Relaxed crystal structures

AgCrZrS4 (Imma), relaxed in r2SCAN:
{"group": "Imma", "cell": {"a": 7.368, "b": 7.526, "c": 10.385}, "sites": [["Ag", "4e", 0, 0.25, 0.6387], ["Cr", "4c", 0.25, 0.25, 0.25], ["Zr", "4a", 0, 0, 0], ["S", "8h", 0, 0.0365, 0.2457], ["S", "8i", 0.2371, 0.25, 0.0137]]}

Ag7BiCr8Zr8S32 (Fmm2), relaxed in r2SCAN:
{"group": "Fmm2", "cell": {"a": 14.756, "b": 15.155, "c": 20.946}, "sites": [["Ag", "4a", 0, 0, 0], ["Ag", "8b", 0.25, 0.25, 0.2474], ["Ag", "8c", 0, 0.2461, 0.6373], ["Ag", "8d", 0.2452, 0, 0.3871], ["Bi", "4a", 0, 0, 0.4897], ["Cr", "8d", 0.1251, 0, 0.6965], ["Cr", "8d", 0.1273, 0, 0.1913], ["Cr", "16e", 0.1271, 0.2451, 0.9416], ["Zr", "8c", 0, 0.1233, 0.8189], ["Zr", "8c", 0, 0.1276, 0.3078], ["Zr", "16e", 0.2472, 0.1275, 0.0675], ["S", "8c", 0, 0.107, 0.1902], ["S", "8c", 0, 0.1068, 0.6973], ["S", "8c", 0, 0.1404, 0.9403], ["S", "8c", 0, 0.1546, 0.4341], ["S", "8d", 0.1161, 0, 0.3095], ["S", "8d", 0.1192, 0, 0.814], ["S", "8d", 0.1317, 0, 0.5791], ["S", "8d", 0.1329, 0, 0.0738], ["S", "16e", 0.1187, 0.2487, 0.8239], ["S", "16e", 0.131, 0.2498, 0.5605], ["S", "16e", 0.2456, 0.1418, 0.4458], ["S", "16e", 0.2492, 0.1069, 0.6896]]}

Ag7CoCr8Zr8S32 (Fmm2), relaxed in r2SCAN:
{"group": "Fmm2", "cell": {"a": 14.698, "b": 15.015, "c": 20.652}, "sites": [["Ag", "4a", 0, 0, 0], ["Ag", "8b", 0.25, 0.25, 0.2493], ["Ag", "8c", 0, 0.2479, 0.1388], ["Ag", "8d", 0.248, 0, 0.8882], ["Co", "4a", 0, 0, 0.5007], ["Cr", "8d", 0.1232, 0, 0.6914], ["Cr", "8d", 0.1255, 0, 0.1944], ["Cr", "16e", 0.1246, 0.2477, 0.4445], ["Zr", "8c", 0, 0.1243, 0.3217], ["Zr", "8c", 0, 0.1254, 0.8193], ["Zr", "16e", 0.2473, 0.1248, 0.5682], ["S", "8c", 0, 0.1061, 0.1977], ["S", "8c", 0, 0.1077, 0.6953], ["S", "8c", 0, 0.1343, 0.4469], ["S", "8c", 0, 0.1451, 0.9426], ["S", "8d", 0.1181, 0, 0.8108], ["S", "8d", 0.1194, 0, 0.3128], ["S", "8d", 0.124, 0, 0.57], ["S", "8d", 0.1335, 0, 0.0756], ["S", "16e", 0.1184, 0.2487, 0.3261], ["S", "16e", 0.1316, 0.2488, 0.0625], ["S", "16e", 0.2484, 0.1437, 0.9453], ["S", "16e", 0.2486, 0.1066, 0.6911]]}

NaAg7Cr8Zr8S32 (Fmm2), relaxed in r2SCAN:
{"group": "Fmm2", "cell": {"a": 14.745, "b": 15.102, "c": 20.827}, "sites": [["Na", "4a", 0, 0, 0], ["Ag", "4a", 0, 0, 0.4972], ["Ag", "8b", 0.25, 0.25, 0.2487], ["Ag", "8c", 0, 0.2495, 0.8594], ["Ag", "8d", 0.2497, 0, 0.1094], ["Cr", "8d", 0.1248, 0, 0.3037], ["Cr", "8d", 0.1259, 0, 0.803], ["Cr", "16e", 0.125, 0.2479, 0.5545], ["Zr", "8c", 0, 0.1246, 0.6794], ["Zr", "8c", 0, 0.1259, 0.1798], ["Zr", "16e", 0.2496, 0.1252, 0.4287], ["S", "8c", 0, 0.1064, 0.8016], ["S", "8c", 0, 0.107, 0.3021], ["S", "8c", 0, 0.1413, 0.5567], ["S", "8c", 0, 0.1488, 0.058], ["S", "8d", 0.1177, 0, 0.1854], ["S", "8d", 0.1187, 0, 0.6853], ["S", "8d", 0.1315, 0, 0.4217], ["S", "8d", 0.1334, 0, 0.9198], ["S", "16e", 0.1187, 0.2491, 0.6726], ["S", "16e", 0.1315, 0.2498, 0.4358], ["S", "16e", 0.2493, 0.1067, 0.3058], ["S", "16e", 0.2487, 0.143, 0.0514]]}

TlAg7Cr8Zr8S32 (Fmm2), relaxed in r2SCAN:
{"group": "Fmm2", "cell": {"a": 14.79, "b": 15.153, "c": 20.893}, "sites": [["Tl", "4a", 0, 0, 0], ["Ag", "4a", 0, 0, 0.4973], ["Ag", "8b", 0.25, 0.25, 0.2485], ["Ag", "8c", 0, 0.2476, 0.8596], ["Ag", "8d", 0.2475, 0, 0.1089], ["Cr", "8d", 0.1249, 0, 0.3034], ["Cr", "8d", 0.127, 0, 0.8006], ["Cr", "16e", 0.126, 0.2451, 0.5551], ["Zr", "8c", 0, 0.1239, 0.6793], ["Zr", "8c", 0, 0.1271, 0.183], ["Zr", "16e", 0.2462, 0.1261, 0.4281], ["S", "8c", 0, 0.1057, 0.8008], ["S", "8c", 0, 0.1073, 0.3035], ["S", "8c", 0, 0.1399, 0.5569], ["S", "8c", 0, 0.1564, 0.0612], ["S", "8d", 0.1164, 0, 0.1851], ["S", "8d", 0.1189, 0, 0.6835], ["S", "8d", 0.1299, 0, 0.4212], ["S", "8d", 0.1387, 0, 0.9158], ["S", "16e", 0.1187, 0.2479, 0.6727], ["S", "16e", 0.1316, 0.2486, 0.9357], ["S", "16e", 0.2464, 0.1422, 0.0503], ["S", "16e", 0.2487, 0.1065, 0.305]]}

AgCrZrS4 (Imma), relaxed in r2SCANh:
{"group": "Imma", "cell": {"a": 7.36, "b": 7.531, "c": 10.4}, "sites": [["Ag", "4e", 0, 0.25, 0.6393], ["Cr", "4c", 0.25, 0.25, 0.25], ["Zr", "4a", 0, 0, 0], ["S", "8h", 0, 0.0366, 0.2449], ["S", "8i", 0.2366, 0.25, 0.0139]]}

Ag7FeCr8Zr8S32 (Fmm2), relaxed in r2SCAN:
{"group": "Fmm2", "cell": {"a": 14.704, "b": 14.993, "c": 20.736}, "sites": [["Ag", "4a", 0, 0, 0], ["Ag", "8b", 0.25, 0.25, 0.2504], ["Ag", "8c", 0, 0.2492, 0.1391], ["Ag", "8d", 0.2488, 0, 0.8886], ["Fe", "4a", 0, 0, 0.5035], ["Cr", "8d", 0.1235, 0, 0.6929], ["Cr", "8d", 0.1259, 0, 0.1944], ["Cr", "16e", 0.1246, 0.2472, 0.4451], ["Zr", "8c", 0, 0.1242, 0.3194], ["Zr", "8c", 0, 0.1252, 0.8205], ["Zr", "16e", 0.2489, 0.1253, 0.5688], ["S", "8c", 0, 0.1064, 0.197], ["S", "8c", 0, 0.1076, 0.6968], ["S", "8c", 0, 0.1338, 0.4451], ["S", "8c", 0, 0.1454, 0.9432], ["S", "8d", 0.1182, 0, 0.812], ["S", "8d", 0.1197, 0, 0.3124], ["S", "8d", 0.1256, 0, 0.5717], ["S", "8d", 0.1326, 0, 0.0761], ["S", "16e", 0.1185, 0.2486, 0.327], ["S", "16e", 0.1312, 0.2495, 0.0628], ["S", "16e", 0.2483, 0.1435, 0.9462], ["S", "16e", 0.2489, 0.1069, 0.6914]]}

Ag7CuCr8Zr8S32 (Fmm2), relaxed in r2SCAN:
{"group": "Fmm2", "cell": {"a": 14.687, "b": 14.984, "c": 20.725}, "sites": [["Ag", "4a", 0, 0, 0], ["Ag", "8b", 0.25, 0.25, 0.2494], ["Ag", "8c", 0, 0.2482, 0.8605], ["Ag", "8d", 0.2485, 0, 0.1111], ["Cu", "4a", 0, 0, 0.4951], ["Cr", "8d", 0.1236, 0, 0.3071], ["Cr", "8d", 0.1252, 0, 0.8052], ["Cr", "16e", 0.1246, 0.2469, 0.5545], ["Zr", "8c", 0, 0.1239, 0.6773], ["Zr", "8c", 0, 0.1257, 0.1797], ["Zr", "16e", 0.2475, 0.1244, 0.4308], ["S", "8c", 0, 0.1064, 0.8014], ["S", "8c", 0, 0.1077, 0.3033], ["S", "8c", 0, 0.133, 0.5537], ["S", "8c", 0, 0.1454, 0.0568], ["S", "8d", 0.1184, 0, 0.1884], ["S", "8d", 0.1198, 0, 0.6872], ["S", "8d", 0.1254, 0, 0.428], ["S", "8d", 0.1326, 0, 0.9237], ["S", "16e", 0.1186, 0.2487, 0.6727], ["S", "16e", 0.1313, 0.249, 0.937], ["S", "16e", 0.2477, 0.1436, 0.0535], ["S", "16e", 0.2489, 0.107, 0.3082]]}

Ag7ZnCr8Zr8S32 (Fmm2), relaxed in r2SCAN:
{"group": "Fmm2", "cell": {"a": 14.72, "b": 14.967, "c": 20.765}, "sites": [["Ag", "4a", 0, 0, 0], ["Ag", "8b", 0.25, 0.25, 0.2481], ["Ag", "8c", 0, 0.2499, 0.86], ["Ag", "8d", 0.2488, 0, 0.1114], ["Zn", "4a", 0, 0, 0.4939], ["Cr", "8d", 0.123, 0, 0.3053], ["Cr", "8d", 0.1264, 0, 0.805], ["Cr", "16e", 0.1255, 0.2469, 0.5536], ["Zr", "8c", 0, 0.1239, 0.6816], ["Zr", "8c", 0, 0.1258, 0.1778], ["Zr", "16e", 0.2485, 0.1262, 0.9302], ["S", "8c", 0, 0.1064, 0.803], ["S", "8c", 0, 0.1076, 0.3016], ["S", "8c", 0, 0.1331, 0.5549], ["S", "8c", 0, 0.1463, 0.0554], ["S", "8d", 0.1183, 0, 0.1875], ["S", "8d", 0.1199, 0, 0.6871], ["S", "8d", 0.1275, 0, 0.4262], ["S", "8d", 0.1315, 0, 0.9229], ["S", "16e", 0.1187, 0.2483, 0.6715], ["S", "16e", 0.1308, 0.2491, 0.4364], ["S", "16e", 0.2485, 0.1069, 0.3077], ["S", "16e", 0.2476, 0.1432, 0.0528]]}

LiAg7Cr8Zr8S32 (Fmm2), relaxed in r2SCAN:
{"group": "Fmm2", "cell": {"a": 14.707, "b": 15.034, "c": 20.758}, "sites": [["Li", "4a", 0, 0, 0], ["Ag", "4a", 0, 0, 0.4974], ["Ag", "8b", 0.25, 0.25, 0.2469], ["Ag", "8c", 0, 0.2489, 0.6361], ["Ag", "8d", 0.2491, 0, 0.3857], ["Cr", "8d", 0.1245, 0, 0.1906], ["Cr", "8d", 0.125, 0, 0.6915], ["Cr", "16e", 0.1246, 0.2489, 0.9415], ["Zr", "8c", 0, 0.1253, 0.3166], ["Zr", "8c", 0, 0.1247, 0.8183], ["Zr", "16e", 0.2484, 0.1248, 0.0661], ["S", "8c", 0, 0.1071, 0.1935], ["S", "8c", 0, 0.1065, 0.6946], ["S", "8c", 0, 0.1395, 0.941], ["S", "8c", 0, 0.1437, 0.4394], ["S", "8d", 0.1185, 0, 0.3088], ["S", "8d", 0.119, 0, 0.8096], ["S", "8d", 0.1284, 0, 0.0715], ["S", "8d", 0.1324, 0, 0.5731], ["S", "16e", 0.1186, 0.2495, 0.8234], ["S", "16e", 0.1314, 0.2492, 0.5596], ["S", "16e", 0.249, 0.1435, 0.4433], ["S", "16e", 0.2496, 0.1069, 0.1888]]}

Ag7PbCr8Zr8S32 (Fmm2), relaxed in r2SCAN:
{"group": "Fmm2", "cell": {"a": 14.786, "b": 15.153, "c": 20.881}, "sites": [["Ag", "4a", 0, 0, 0], ["Ag", "8b", 0.25, 0.25, 0.2488], ["Ag", "8c", 0, 0.2474, 0.6384], ["Ag", "8d", 0.2477, 0, 0.3881], ["Pb", "4a", 0, 0, 0.4997], ["Cr", "8d", 0.1254, 0, 0.1937], ["Cr", "8d", 0.126, 0, 0.6972], ["Cr", "16e", 0.1264, 0.2455, 0.9425], ["Zr", "8c", 0, 0.1242, 0.8189], ["Zr", "8c", 0, 0.1268, 0.3123], ["Zr", "16e", 0.2438, 0.1275, 0.0698], ["S", "8c", 0, 0.1056, 0.697], ["S", "8c", 0, 0.1067, 0.1928], ["S", "8c", 0, 0.1403, 0.9409], ["S", "8c", 0, 0.1551, 0.436], ["S", "8d", 0.1164, 0, 0.312], ["S", "8d", 0.1188, 0, 0.8138], ["S", "8d", 0.13, 0, 0.0763], ["S", "8d", 0.1385, 0, 0.5814], ["S", "16e", 0.1187, 0.2484, 0.8248], ["S", "16e", 0.131, 0.2475, 0.5616], ["S", "16e", 0.2467, 0.1421, 0.4473], ["S", "16e", 0.2494, 0.1062, 0.1924]]}
